Relaxed surfaces of CaGa2Si2 (P-3m1)

Miller indices refer to the conventional cell with roughly a = 4.1 Å, c = 7.1 Å. A slab's termination, or an adsorbate's site, needn't be the most stable one. Unless it was free, the lattice is the bulk crystal's, which may come from another functional.

A (0001) slab (2 Ca, 4 Ga and 4 Si atoms), relaxed in r2SCAN:
10
Lattice="4.1175 0 0 -2.0587 3.5658 0 0 0 27.2382" pbc="T T F"
Ga 0 2.377 7.667
Si 2.059 1.189 7.941
Ca 0 0 10.055
Si 0 2.377 11.967
Ga 2.059 1.189 12.615
Ga 0 2.377 14.623
Si 2.059 1.189 15.271
Ca 0 0 17.183
Si 0 2.377 19.297
Ga 2.059 1.189 19.572

A (01-11) slab (5 Ca, 10 Ga and 10 Si atoms), relaxed in r2SCAN:
25
Lattice="4.1175 0 0 -2.0587 7.9649 0 0 0 29.744" pbc="T T F"
Ga 2.059 4.538 7.93
Si 0 5.777 8.155
Ca 2.059 7.919 8.486
Si 2.059 2.238 8.559
Ga 0 3.215 9.577
Ga 0 6.182 10.639
Si 2.059 7.311 11.431
Ca 2.059 1.611 11.668
Si 0 3.886 11.926
Ga 2.059 4.975 12.7
Ga 2.059 7.801 13.85
Si 2.059 0.929 14.633
Ca 0 3.193 14.872
Si 2.059 5.456 15.111
Ga 0 6.549 15.894
Ga 2.059 1.411 17.044
Si 0 2.499 17.818
Ca 2.059 4.774 18.076
Si 0 7.039 18.313
Ga 0 0.204 19.105
Ga 0 3.171 20.167
Si 2.059 4.148 21.185
Ca 0 6.431 21.258
Si 0 0.608 21.589
Ga 2.059 1.848 21.814
